Relaxed structures from a DFT study of Cl substituting for Ti at the (131) twin boundary in C54 TiSi2

They can include metastable forms and reference structures, such as a clean host or a free molecule. Learned potentials proposed many of the starting structures, and made any amorphous part.

A periodic cell (ClSi96Ti47), relaxed in r2SCAN with the first 24 atoms held:
144
Lattice="6.2638 7.4844 0 -3.5063 7.4844 0 0 0 27.4326" pbc="T T T"
Ti 1.402 2.964 0.413
Si 0.336 5.353 0.404
Si -0.906 8.06 0.448
Si 3.979 8.061 0.448
Ti 2.78 10.448 0.413
Si 1.715 12.837 0.404
Si 0.205 0.773 0.925
Si 1.583 8.257 0.925
Ti -2.142 5.871 0.962
Ti 2.743 5.87 0.962
Si -1.057 3.393 1.124
Si 0.322 10.877 1.124
Si 1.327 4.375 25.55
Ti 0.109 6.912 25.626
Ti 4.994 6.912 25.626
Si 2.706 11.86 25.55
Si -0.995 9.371 25.68
Si 3.89 9.371 25.68
Si -2.344 6.435 25.895
Si 2.541 6.435 25.895
Si 0.037 1.687 26.008
Si 1.417 9.171 26.008
Ti -1.098 4.062 26.09
Ti 0.281 11.545 26.09
Ti 0.254 6.972 2.615
Ti 5.142 6.966 2.618
Si 1.453 4.504 2.728
Si -0.923 9.429 2.659
Si 3.968 9.423 2.659
Si 2.835 11.971 2.712
Ti 0.152 2.379 3.228
Si -0.994 4.836 3.224
Si 3.893 4.824 3.206
Ti 1.533 9.85 3.209
Si -2.189 7.363 3.285
Si 2.691 7.36 3.273
Si 1.425 5.988 4.947
Si 2.825 13.461 4.94
Ti 2.604 3.518 4.968
Si 0.285 8.516 4.989
Si 5.173 8.511 4.996
Ti 4.003 10.991 4.971
Ti 3.87 6.37 5.489
Si 2.731 8.846 5.476
Si -2.155 8.872 5.49
Si 1.553 11.359 5.487
Si 0.169 3.912 5.578
Ti -1.014 6.389 5.553
Si -1.078 2.476 7.197
Ti -3.388 7.496 7.194
Ti 1.476 7.525 7.246
Si 0.276 10.012 7.181
Si 2.606 5.081 7.307
Si -2.269 5.052 7.364
Si 1.536 12.766 7.514
Ti 1.346 2.916 7.844
Si 0.183 5.402 7.826
Si 3.926 7.857 7.827
Si -0.948 7.965 7.835
Ti 2.732 10.349 7.792
Si -2.216 6.593 9.387
Si 0.108 1.383 9.54
Ti -1.098 3.978 9.515
Si 1.414 9.006 9.52
Ti 0.309 11.542 9.497
Si 2.585 6.552 9.576
Si 3.993 9.121 10.021
Si -1.005 9.425 10.067
Si 1.348 4.437 10.157
Ti 0.151 6.903 10.162
Si 2.801 11.275 10.158
Cl 1.784 13.372 10.281
Si 0.047 3.048 11.86
Si -1.157 5.535 11.861
Ti -2.173 8.1 11.937
Ti 2.647 8.055 11.945
Si 1.413 10.562 11.955
Si 3.641 5.713 12.18
Si 5.139 8.403 12.189
Si 0.23 8.521 12.209
Si 1.258 5.801 12.331
Ti 2.468 3.443 12.389
Ti 3.866 10.881 12.436
Si 2.888 13.373 12.649
Si 1.015 2.122 14.135
Ti 1.346 12.031 14.146
Ti -0.068 4.522 14.152
Si -1.323 6.928 14.21
Si 2.397 9.585 14.165
Si 3.612 6.964 14.266
Si 1.101 6.708 14.701
Ti -0.025 9.097 14.714
Ti 4.876 9.114 14.726
Si 2.404 4.089 14.869
Si 3.785 11.56 14.905
Si 2.471 14.18 14.9
Si 3.662 5.535 16.433
Si -1.237 5.556 16.413
Ti -2.395 8.021 16.422
Ti 2.476 7.992 16.395
Si -0.09 2.993 16.485
Si 1.287 10.46 16.485
Ti 1.205 5.122 16.977
Si 0.043 7.609 17.048
Si 3.738 10.134 16.986
Si -1.147 10.159 16.976
Ti 2.586 12.584 17.022
Si 4.924 7.616 17.093
Si -0.06 1.513 18.726
Ti -1.239 3.978 18.735
Si 1.319 8.986 18.713
Ti 0.144 11.461 18.734
Si -2.411 6.46 18.768
Si 2.47 6.453 18.763
Si 1.206 3.599 19.312
Si 0.036 6.122 19.253
Si 4.919 6.119 19.268
Ti -1.122 8.599 19.283
Ti 3.761 8.594 19.292
Si 2.585 11.072 19.322
Si 2.49 4.993 20.955
Ti 1.313 7.463 21.005
Ti 6.197 7.467 21.008
Si 0.149 9.936 21.035
Si 5.033 9.938 21.04
Si 3.866 12.478 20.956
Si 1.218 2.112 21.536
Si 2.596 9.591 21.542
Ti 0.049 4.595 21.567
Si -1.127 7.072 21.601
Si 3.757 7.069 21.607
Ti 1.428 12.075 21.572
Ti 2.497 3.462 23.257
Si 1.342 5.947 23.293
Si 0.148 8.465 23.261
Si 5.033 8.466 23.262
Ti 3.875 10.946 23.26
Si 2.722 13.432 23.292
Si 0.051 3.074 23.845
Si -1.088 5.591 23.781
Si 3.797 5.59 23.784
Si 1.429 10.557 23.847
Ti -2.288 8.087 23.876
Ti 2.597 8.087 23.877

A periodic cell (ClSi96Ti47), relaxed in r2SCAN with the first 24 atoms held:
144
Lattice="6.2638 7.4844 0 -3.5063 7.4844 0 0 0 27.4326" pbc="T T T"
Ti 1.402 2.964 0.413
Si 0.336 5.353 0.404
Si -0.906 8.06 0.448
Si 3.979 8.061 0.448
Ti 2.78 10.448 0.413
Si 1.715 12.837 0.404
Si 0.205 0.773 0.925
Si 1.583 8.257 0.925
Ti -2.142 5.871 0.962
Ti 2.743 5.87 0.962
Si -1.057 3.393 1.124
Si 0.322 10.877 1.124
Si 1.327 4.375 25.55
Ti 0.109 6.912 25.626
Ti 4.994 6.912 25.626
Si 2.706 11.86 25.55
Si -0.995 9.371 25.68
Si 3.89 9.371 25.68
Si -2.344 6.435 25.895
Si 2.541 6.435 25.895
Si 0.037 1.687 26.008
Si 1.417 9.171 26.008
Ti -1.098 4.062 26.09
Ti 0.281 11.545 26.09
Ti 0.245 6.971 2.618
Ti 5.128 6.968 2.614
Si 1.446 4.498 2.725
Si -0.928 9.43 2.66
Si 3.955 9.427 2.657
Si 2.823 11.982 2.72
Ti 0.142 2.372 3.219
Si -1.004 4.829 3.216
Si 3.88 4.828 3.225
Ti 1.522 9.856 3.223
Si -2.206 7.365 3.28
Si 2.682 7.365 3.286
Si 2.79 13.466 4.94
Ti 2.591 3.513 4.978
Si 1.416 5.991 4.951
Si 0.263 8.516 4.996
Si 5.144 8.512 4.984
Ti 3.967 10.994 4.963
Si 0.145 3.895 5.535
Ti -1.031 6.378 5.505
Ti 3.856 6.38 5.525
Si -2.186 8.847 5.477
Si 2.697 8.852 5.493
Si 1.529 11.38 5.558
Si -1.134 2.491 7.173
Si -2.304 5.027 7.247
Ti -3.463 7.502 7.224
Ti 1.427 7.514 7.25
Si 0.256 9.982 7.202
Si 2.589 5.039 7.276
Si 0.137 5.383 7.744
Ti 1.312 2.895 7.779
Si -1.026 7.899 7.821
Si 3.873 7.906 7.836
Ti 2.69 10.375 7.824
Si 1.524 12.859 7.788
Si 0.02 1.535 9.486
Ti -1.142 4.012 9.458
Si -2.301 6.473 9.454
Si 2.605 6.539 9.503
Ti 0.25 11.513 9.523
Si 1.409 9.04 9.57
Si 1.318 4.441 10.007
Si -1.044 9.39 10.002
Ti 0.131 6.892 10.098
Ti 5.046 6.893 10.14
Si 3.837 9.364 10.056
Si 2.695 11.88 10.125
Si 0 3.147 11.58
Ti -2.248 8.004 11.733
Si -1.161 5.549 11.869
Si 3.757 5.589 11.913
Ti 2.612 8.045 11.922
Si 1.384 10.535 11.901
Si 1.319 5.782 12.156
Si 0.14 8.473 12.248
Si 5.088 8.51 12.258
Si 2.71 13.274 12.291
Ti 2.428 3.418 12.37
Ti 3.838 10.863 12.411
Si 0.627 2.094 13.67
Si -1.239 6.848 13.978
Ti -0.032 4.552 14.053
Si 3.678 6.916 14.136
Ti 1.369 12.074 14.114
Si 2.292 9.631 14.222
Si 1.202 7.083 14.308
Si 2.389 4.765 14.662
Si 2.562 14.222 14.703
Ti 4.776 9.1 14.79
Si 3.813 11.573 14.86
Cl -0.863 9.416 15.068
Si -1.174 5.604 16.284
Si -0.116 3.042 16.42
Ti -2.376 7.992 16.415
Ti 2.528 8.011 16.372
Si 3.715 5.49 16.492
Si 1.411 10.489 16.453
Ti 1.234 5.119 17.003
Si 3.768 10.182 16.998
Ti 2.665 12.649 16.962
Si 0.131 7.482 17.14
Si 4.961 7.616 17.061
Si 2.158 2.733 17.225
Si 1.349 9.025 18.647
Si -0.043 1.51 18.719
Ti -1.196 3.987 18.733
Ti 0.172 11.459 18.699
Si -2.369 6.452 18.759
Si 2.503 6.476 18.753
Si 0.072 6.127 19.25
Si 4.954 6.132 19.241
Ti -1.084 8.591 19.253
Ti 3.784 8.608 19.273
Si 2.624 11.094 19.304
Si 1.224 3.614 19.395
Si 2.522 5.007 20.965
Ti 1.342 7.463 21.013
Ti 6.223 7.462 21.005
Si 0.171 9.934 21.029
Si 5.056 9.934 21.043
Si 3.897 12.482 20.96
Si 1.24 2.104 21.539
Si 2.615 9.6 21.522
Ti 0.077 4.593 21.571
Si -1.101 7.072 21.595
Si 3.784 7.083 21.596
Ti 1.456 12.077 21.561
Ti 2.509 3.461 23.254
Si 1.354 5.948 23.297
Si 0.159 8.466 23.26
Si 5.046 8.467 23.261
Ti 3.886 10.946 23.255
Si 2.736 13.432 23.288
Si 0.063 3.072 23.848
Si -1.079 5.588 23.784
Si 3.807 5.588 23.78
Si 1.441 10.557 23.843
Ti -2.278 8.085 23.875
Ti 2.607 8.086 23.87

A slab (ClSi96Ti47), relaxed in r2SCAN with the first 24 atoms held:
144
Lattice="6.2638 7.4844 0 -3.5063 7.4844 0 0 0 38.73" pbc="T T F"
Si 1.315 4.378 17.936
Si 2.694 11.862 17.936
Ti 0.093 6.913 18.009
Ti 4.978 6.913 18.009
Si -1.007 9.375 18.069
Si 3.877 9.375 18.069
Si -2.359 6.437 18.291
Si 2.526 6.437 18.291
Si 0.026 1.689 18.4
Si 1.405 9.173 18.4
Ti -1.11 4.064 18.481
Ti 0.269 11.548 18.481
Ti 1.395 2.971 20.236
Si 0.334 5.364 20.227
Ti 2.774 10.455 20.236
Si 1.713 12.848 20.227
Si -0.907 8.068 20.274
Si 3.978 8.069 20.274
Si 0.205 0.783 20.758
Ti -2.143 5.876 20.789
Ti 2.742 5.876 20.789
Si 1.584 8.267 20.758
Si -1.062 3.403 20.951
Si 0.317 10.887 20.951
Si 1.092 1.936 6.495
Ti -0.034 4.476 6.539
Si -1.267 6.989 6.534
Si 3.617 6.989 6.534
Si 2.471 9.42 6.495
Ti 1.345 11.96 6.539
Si 1.173 6.691 7.026
Si 2.551 14.176 7.026
Si 2.394 4.011 7.105
Ti 0.053 9.141 7.096
Ti 4.938 9.141 7.096
Si 3.773 11.496 7.105
Si -1.223 5.549 8.695
Si 3.662 5.549 8.695
Si -0.027 2.968 8.813
Ti -2.409 7.976 8.791
Ti 2.476 7.976 8.791
Si 1.352 10.452 8.813
Ti 1.215 5.13 9.306
Si -1.108 10.135 9.293
Si 3.777 10.135 9.293
Ti 2.594 12.614 9.306
Si 0.037 7.598 9.37
Si 4.922 7.598 9.37
Si -0.063 1.495 11.052
Ti -1.227 3.973 11.074
Si -2.404 6.454 11.096
Si 2.481 6.454 11.096
Si 1.316 8.979 11.052
Ti 0.151 11.458 11.074
Si 0.042 6.115 11.611
Si 4.927 6.115 11.611
Ti -1.122 8.591 11.649
Ti 3.763 8.591 11.649
Si 1.215 3.589 11.654
Si 2.594 11.073 11.653
Si 2.49 4.988 13.309
Si 3.868 12.472 13.308
Ti 1.314 7.462 13.361
Ti 6.199 7.462 13.361
Si 0.15 9.936 13.394
Si 5.034 9.936 13.394
Si 1.216 2.11 13.899
Ti 0.05 4.591 13.93
Si 2.595 9.594 13.899
Ti 1.429 12.076 13.931
Si -1.128 7.067 13.966
Si 3.757 7.067 13.966
Ti 2.49 3.461 15.627
Si 0.143 8.467 15.631
Si 5.027 8.467 15.632
Ti 3.869 10.946 15.626
Si 1.339 5.949 15.657
Si 2.717 13.433 15.658
Si 0.044 3.075 16.224
Si -1.095 5.591 16.159
Si 3.79 5.59 16.16
Si 1.423 10.56 16.224
Ti -2.293 8.088 16.255
Ti 2.592 8.087 16.256
Ti 0.246 6.984 22.456
Ti 5.131 6.983 22.455
Si -0.932 9.443 22.498
Si 3.953 9.443 22.498
Si 1.445 4.513 22.566
Si 2.823 11.996 22.563
Ti 0.14 2.385 23.064
Si -1.004 4.841 23.059
Si 3.882 4.842 23.063
Si -2.202 7.376 23.123
Si 2.683 7.376 23.123
Ti 1.519 9.868 23.061
Ti 2.592 3.524 24.823
Si 1.419 5.992 24.79
Si 0.267 8.526 24.838
Si 5.15 8.527 24.842
Ti 3.971 11.006 24.819
Si 2.798 13.478 24.79
Si -2.18 8.863 25.343
Si 2.703 8.864 25.339
Si 0.15 3.908 25.411
Ti -1.023 6.393 25.377
Ti 3.858 6.393 25.381
Si 1.531 11.394 25.412
Si -1.125 2.511 27.056
Si -2.292 5.037 27.116
Si 2.593 5.048 27.135
Ti -3.452 7.52 27.088
Ti 1.428 7.525 27.083
Si 0.253 9.993 27.056
Si 0.16 5.383 27.629
Si 1.529 12.881 27.635
Ti 1.319 2.909 27.678
Si -1.012 7.92 27.701
Si 3.872 7.909 27.69
Ti 2.689 10.389 27.68
Si 0.036 1.563 29.423
Ti -1.1 4.05 29.385
Si -2.302 6.519 29.351
Si 2.59 6.533 29.366
Ti 0.277 11.516 29.384
Si 1.427 9.055 29.473
Ti 0.13 6.88 29.943
Si -1.032 9.359 29.913
Si 3.892 9.39 29.944
Ti 5.021 6.912 29.985
Si 2.721 11.958 29.997
Si 1.346 4.487 30.12
Si 0.007 2.944 31.53
Si 3.662 5.471 31.616
Si 1.41 10.59 31.645
Si -1.106 5.482 31.659
Ti -2.332 7.999 31.692
Ti 2.631 8.085 31.673
Si 0.215 8.512 31.972
Si 2.628 13.325 32.148
Si 1.23 6.043 32.242
Ti 3.866 10.885 32.205
Si 5.025 8.412 32.28
Cl -1.105 8.426 33.79

A slab (ClSi96Ti47), relaxed in r2SCAN with the first 24 atoms held:
144
Lattice="6.2638 7.4844 0 -3.5063 7.4844 0 0 0 38.73" pbc="T T F"
Si 1.315 4.378 17.936
Si 2.694 11.862 17.936
Ti 0.093 6.913 18.009
Ti 4.978 6.913 18.009
Si -1.007 9.375 18.069
Si 3.877 9.375 18.069
Si -2.359 6.437 18.291
Si 2.526 6.437 18.291
Si 0.026 1.689 18.4
Si 1.405 9.173 18.4
Ti -1.11 4.064 18.481
Ti 0.269 11.548 18.481
Ti 1.395 2.971 20.236
Si 0.334 5.364 20.227
Ti 2.774 10.455 20.236
Si 1.713 12.848 20.227
Si -0.907 8.068 20.274
Si 3.978 8.069 20.274
Si 0.205 0.783 20.758
Ti -2.143 5.876 20.789
Ti 2.742 5.876 20.789
Si 1.584 8.267 20.758
Si -1.062 3.403 20.951
Si 0.317 10.887 20.951
Cl 1.283 11.965 4.116
Ti 1.384 11.996 6.336
Si 3.51 7.172 6.524
Si 1.218 1.925 6.573
Ti 0.054 4.445 6.566
Si -1.282 7.218 6.55
Si 2.414 9.539 6.751
Si 2.564 14.154 7.037
Si 1.217 6.625 7.098
Ti 4.961 9.174 7.078
Si 3.843 11.576 7.083
Si 2.498 4.005 7.195
Si -1.212 5.563 8.693
Si 3.677 5.595 8.684
Si 1.271 10.431 8.745
Si -0.045 2.971 8.836
Ti -2.424 7.962 8.829
Ti 2.49 7.991 8.863
Ti 1.234 5.11 9.319
Si 0.047 7.597 9.347
Si -1.14 10.128 9.31
Si 3.765 10.186 9.268
Ti 2.599 12.613 9.298
Si 4.923 7.624 9.353
Si 1.315 9.002 11.035
Si -0.061 1.502 11.07
Ti -1.222 3.972 11.093
Si -2.396 6.442 11.099
Si 2.485 6.454 11.114
Ti 0.156 11.465 11.056
Si 0.045 6.124 11.591
Si 4.935 6.112 11.615
Ti -1.117 8.594 11.637
Ti 3.759 8.609 11.635
Si 1.223 3.594 11.653
Si 2.593 11.083 11.655
Si 2.488 4.986 13.312
Si 3.867 12.468 13.312
Ti 1.314 7.459 13.361
Ti 6.199 7.459 13.362
Si 0.142 9.941 13.391
Si 5.034 9.933 13.399
Si 1.214 2.109 13.904
Ti 0.05 4.59 13.932
Si 2.59 9.595 13.895
Ti 1.427 12.075 13.931
Si -1.126 7.063 13.961
Si 3.757 7.069 13.963
Ti 2.489 3.46 15.626
Si 0.141 8.467 15.627
Si 5.027 8.466 15.63
Ti 3.867 10.944 15.626
Si 1.338 5.947 15.659
Si 2.716 13.432 15.658
Si 0.043 3.075 16.227
Si -1.097 5.589 16.16
Si 3.789 5.59 16.159
Si 1.421 10.558 16.224
Ti -2.295 8.087 16.255
Ti 2.59 8.088 16.254
Ti 0.247 6.984 22.455
Ti 5.132 6.984 22.455
Si -0.931 9.443 22.499
Si 3.954 9.443 22.499
Si 1.446 4.513 22.565
Si 2.825 11.997 22.565
Ti 0.142 2.383 23.061
Si -1.002 4.841 23.061
Si 3.883 4.841 23.062
Si -2.202 7.376 23.123
Si 2.683 7.376 23.123
Ti 1.52 9.867 23.061
Ti 2.594 3.525 24.824
Si 1.421 5.994 24.792
Si 0.265 8.53 24.842
Si 5.151 8.53 24.842
Ti 3.973 11.01 24.824
Si 2.8 13.478 24.792
Si -2.18 8.864 25.34
Si 2.705 8.864 25.34
Si 0.153 3.91 25.412
Ti -1.021 6.393 25.377
Ti 3.864 6.393 25.377
Si 1.532 11.394 25.412
Si -1.116 2.517 27.073
Si -2.292 5.046 27.125
Si 2.593 5.046 27.125
Ti -3.456 7.522 27.082
Ti 1.429 7.523 27.082
Si 0.263 10.001 27.073
Si 0.149 5.388 27.642
Si 1.527 12.872 27.642
Ti 1.329 2.905 27.659
Si -1.017 7.914 27.689
Si 3.868 7.914 27.689
Ti 2.708 10.389 27.659
Si 0.066 1.583 29.442
Ti -1.115 4.065 29.436
Si -2.295 6.532 29.37
Si 2.59 6.532 29.37
Si 1.444 9.067 29.442
Ti 0.263 11.549 29.436
Ti 0.145 6.907 29.94
Ti 5.03 6.907 29.94
Si -0.979 9.384 29.92
Si 3.906 9.384 29.92
Si 1.332 4.483 30.04
Si 2.711 11.967 30.039
Si 0.065 2.946 31.633
Ti -2.279 8.08 31.645
Ti 2.606 8.08 31.645
Si 1.444 10.43 31.633
Si -1.158 5.633 31.718
Si 3.727 5.633 31.718
Ti 2.522 3.411 32.198
Si 1.285 5.926 32.206
Si 0.141 8.349 32.239
Si 5.026 8.348 32.238
Ti 3.901 10.895 32.198
Si 2.663 13.41 32.206

A slab (ClSi96Ti47), relaxed in r2SCAN with the first 24 atoms held:
144
Lattice="6.2638 7.4844 0 -3.5063 7.4844 0 0 0 38.73" pbc="T T F"
Si 1.315 4.378 17.936
Si 2.694 11.862 17.936
Ti 0.093 6.913 18.009
Ti 4.978 6.913 18.009
Si -1.007 9.375 18.069
Si 3.877 9.375 18.069
Si -2.359 6.437 18.291
Si 2.526 6.437 18.291
Si 0.026 1.689 18.4
Si 1.405 9.173 18.4
Ti -1.11 4.064 18.481
Ti 0.269 11.548 18.481
Ti 1.395 2.971 20.236
Si 0.334 5.364 20.227
Ti 2.774 10.455 20.236
Si 1.713 12.848 20.227
Si -0.907 8.068 20.274
Si 3.978 8.069 20.274
Si 0.205 0.783 20.758
Ti -2.143 5.876 20.789
Ti 2.742 5.876 20.789
Si 1.584 8.267 20.758
Si -1.062 3.403 20.951
Si 0.317 10.887 20.951
Si 1.093 1.935 6.495
Ti -0.034 4.476 6.539
Si -1.267 6.989 6.533
Si 3.618 6.989 6.533
Si 2.471 9.42 6.495
Ti 1.345 11.96 6.538
Si 1.173 6.691 7.026
Si 2.551 14.176 7.026
Si 2.394 4.011 7.105
Ti 0.053 9.141 7.096
Ti 4.938 9.141 7.096
Si 3.773 11.496 7.105
Si -1.223 5.549 8.695
Si 3.662 5.549 8.695
Si -0.027 2.968 8.813
Ti -2.409 7.976 8.791
Ti 2.476 7.976 8.79
Si 1.352 10.452 8.813
Ti 1.215 5.13 9.306
Si -1.108 10.135 9.293
Si 3.777 10.134 9.293
Ti 2.594 12.615 9.306
Si 0.037 7.598 9.369
Si 4.922 7.598 9.37
Si -0.063 1.495 11.052
Ti -1.227 3.973 11.074
Si -2.404 6.454 11.095
Si 2.481 6.454 11.096
Si 1.316 8.979 11.052
Ti 0.152 11.457 11.074
Si 0.042 6.115 11.611
Si 4.927 6.115 11.611
Ti -1.122 8.591 11.649
Ti 3.763 8.591 11.649
Si 1.215 3.589 11.653
Si 2.594 11.073 11.653
Si 2.49 4.988 13.308
Si 3.868 12.472 13.308
Ti 1.314 7.462 13.361
Ti 6.199 7.462 13.361
Si 0.15 9.936 13.394
Si 5.035 9.936 13.394
Si 1.216 2.11 13.899
Ti 0.05 4.591 13.93
Si 2.595 9.594 13.899
Ti 1.429 12.076 13.93
Si -1.127 7.067 13.966
Si 3.757 7.067 13.966
Ti 2.49 3.461 15.627
Si 0.143 8.467 15.631
Si 5.027 8.467 15.631
Ti 3.869 10.946 15.626
Si 1.339 5.949 15.657
Si 2.718 13.433 15.657
Si 0.044 3.076 16.224
Si -1.095 5.59 16.16
Si 3.79 5.59 16.16
Si 1.423 10.56 16.224
Ti -2.293 8.087 16.255
Ti 2.592 8.088 16.256
Ti 0.247 6.985 22.458
Ti 5.132 6.982 22.454
Si -0.93 9.443 22.5
Si 3.953 9.442 22.498
Si 1.446 4.513 22.566
Si 2.824 11.996 22.564
Ti 0.141 2.384 23.06
Si -1.002 4.839 23.059
Si 3.882 4.842 23.063
Si -2.202 7.377 23.121
Si 2.684 7.375 23.124
Ti 1.52 9.868 23.061
Ti 2.594 3.526 24.826
Si 1.423 5.993 24.794
Si 0.267 8.53 24.839
Si 5.153 8.525 24.839
Ti 3.971 11.007 24.821
Si 2.798 13.475 24.788
Si -2.179 8.866 25.343
Si 2.705 8.863 25.338
Si 0.151 3.909 25.406
Ti -1.023 6.394 25.37
Ti 3.862 6.39 25.383
Si 1.533 11.395 25.415
Si -1.117 2.51 27.06
Si -2.286 5.045 27.115
Si 2.601 5.041 27.142
Ti -3.459 7.515 27.076
Ti 1.435 7.525 27.079
Si 0.255 10.004 27.064
Si 0.167 5.389 27.626
Ti 1.318 2.908 27.68
Si -1.023 7.935 27.704
Si 3.876 7.906 27.692
Ti 2.708 10.392 27.661
Si 1.533 12.876 27.667
Si 2.574 6.549 29.345
Si 0.033 1.553 29.434
Ti -1.095 4.058 29.378
Si -2.326 6.534 29.354
Si 1.426 9.046 29.407
Ti 0.279 11.528 29.451
Ti 0.122 6.904 29.881
Si -1.005 9.34 29.922
Si 3.898 9.408 29.97
Si 2.734 11.957 30.044
Si 1.343 4.505 30.119
Ti 4.987 6.875 30.088
Si -0.006 2.952 31.521
Si 1.442 10.389 31.501
Ti 2.563 8.062 31.63
Si -1.154 5.575 31.668
Ti -2.341 8.038 31.681
Si 3.459 5.414 31.755
Si 1.09 6.115 32.211
Si 0.085 8.349 32.226
Ti 3.848 10.895 32.243
Si 2.721 13.312 32.203
Si 4.968 8.412 32.305
Cl 3.505 4.577 33.765

A slab (ClSi96Ti47), relaxed in r2SCAN with the first 24 atoms held:
144
Lattice="6.2638 7.4844 0 -3.5063 7.4844 0 0 0 38.73" pbc="T T F"
Si 1.315 4.378 17.936
Si 2.694 11.862 17.936
Ti 0.093 6.913 18.009
Ti 4.978 6.913 18.009
Si -1.007 9.375 18.069
Si 3.877 9.375 18.069
Si -2.359 6.437 18.291
Si 2.526 6.437 18.291
Si 0.026 1.689 18.4
Si 1.405 9.173 18.4
Ti -1.11 4.064 18.481
Ti 0.269 11.548 18.481
Ti 1.395 2.971 20.236
Si 0.334 5.364 20.227
Ti 2.774 10.455 20.236
Si 1.713 12.848 20.227
Si -0.907 8.068 20.274
Si 3.978 8.069 20.274
Si 0.205 0.783 20.758
Ti -2.143 5.876 20.789
Ti 2.742 5.876 20.789
Si 1.584 8.267 20.758
Si -1.062 3.403 20.951
Si 0.317 10.887 20.951
Si 1.093 1.935 6.495
Ti -0.034 4.475 6.538
Si -1.267 6.989 6.533
Si 3.618 6.989 6.533
Si 2.472 9.42 6.495
Ti 1.345 11.96 6.538
Si 1.173 6.691 7.026
Si 2.552 14.175 7.026
Si 2.395 4.011 7.105
Ti 0.053 9.141 7.096
Ti 4.938 9.141 7.096
Si 3.773 11.495 7.105
Si -1.223 5.548 8.695
Si 3.662 5.548 8.695
Si -0.026 2.968 8.813
Ti -2.409 7.976 8.79
Ti 2.476 7.976 8.79
Si 1.352 10.452 8.813
Ti 1.216 5.13 9.306
Si -1.108 10.134 9.293
Si 3.777 10.134 9.293
Ti 2.594 12.614 9.306
Si 0.038 7.598 9.369
Si 4.923 7.598 9.369
Si -0.063 1.495 11.052
Ti -1.227 3.973 11.074
Si -2.403 6.454 11.095
Si 2.482 6.454 11.095
Si 1.316 8.979 11.052
Ti 0.152 11.457 11.074
Si 0.042 6.115 11.611
Si 4.927 6.115 11.611
Ti -1.122 8.591 11.649
Ti 3.763 8.591 11.649
Si 1.215 3.588 11.653
Si 2.594 11.073 11.653
Si 2.49 4.987 13.308
Si 3.869 12.472 13.308
Ti 1.314 7.462 13.361
Ti 6.199 7.462 13.361
Si 0.15 9.936 13.394
Si 5.035 9.936 13.394
Si 1.216 2.11 13.899
Ti 0.051 4.591 13.93
Si 2.595 9.594 13.899
Ti 1.429 12.076 13.93
Si -1.127 7.067 13.966
Si 3.758 7.067 13.966
Ti 2.49 3.461 15.627
Si 0.143 8.467 15.631
Si 5.028 8.467 15.631
Ti 3.869 10.945 15.626
Si 1.339 5.949 15.657
Si 2.718 13.433 15.657
Si 0.044 3.076 16.223
Si -1.095 5.59 16.16
Si 3.79 5.59 16.16
Si 1.423 10.56 16.224
Ti -2.293 8.087 16.255
Ti 2.592 8.087 16.255
Ti 0.248 6.985 22.458
Ti 5.132 6.984 22.456
Si -0.93 9.442 22.499
Si 3.955 9.443 22.5
Si 1.445 4.512 22.565
Si 2.824 11.997 22.566
Ti 0.142 2.383 23.06
Si -1.002 4.841 23.06
Si 3.882 4.841 23.062
Si -2.202 7.377 23.124
Si 2.684 7.376 23.124
Ti 1.52 9.868 23.059
Ti 2.593 3.523 24.825
Si 1.423 5.99 24.793
Si 0.268 8.528 24.838
Si 5.151 8.53 24.844
Ti 3.973 11.007 24.82
Si 2.8 13.476 24.794
Si -2.179 8.861 25.342
Si 2.704 8.866 25.34
Si 0.151 3.908 25.409
Ti -1.02 6.393 25.375
Ti 3.862 6.392 25.383
Si 1.532 11.39 25.412
Si -1.122 2.518 27.061
Si -2.282 5.035 27.117
Si 2.6 5.041 27.131
Ti -3.457 7.526 27.092
Ti 1.429 7.524 27.076
Si 0.26 9.998 27.067
Si 0.171 5.384 27.642
Si 1.543 12.872 27.643
Ti 1.325 2.905 27.671
Si -1.012 7.93 27.708
Si 3.87 7.921 27.697
Ti 2.699 10.396 27.676
Si 0.058 1.574 29.432
Ti -1.099 4.058 29.407
Si -2.29 6.524 29.362
Si 2.59 6.519 29.38
Si 1.428 9.056 29.446
Ti 0.279 11.521 29.415
Ti 0.148 6.891 29.907
Ti 5.029 6.91 29.921
Si -0.988 9.344 29.959
Si 3.905 9.394 29.98
Si 1.329 4.471 30.095
Si 2.72 11.972 30.056
Si 0.007 2.911 31.547
Si 3.665 5.535 31.649
Si 1.392 10.451 31.556
Si -1.143 5.578 31.696
Ti -2.347 8.016 31.673
Ti 2.553 8.08 31.664
Si 1.193 6.015 32.225
Si 2.536 13.382 32.174
Si 0.083 8.276 32.263
Si 4.965 8.284 32.263
Ti 3.854 10.927 32.382
Cl 3.906 10.979 34.606
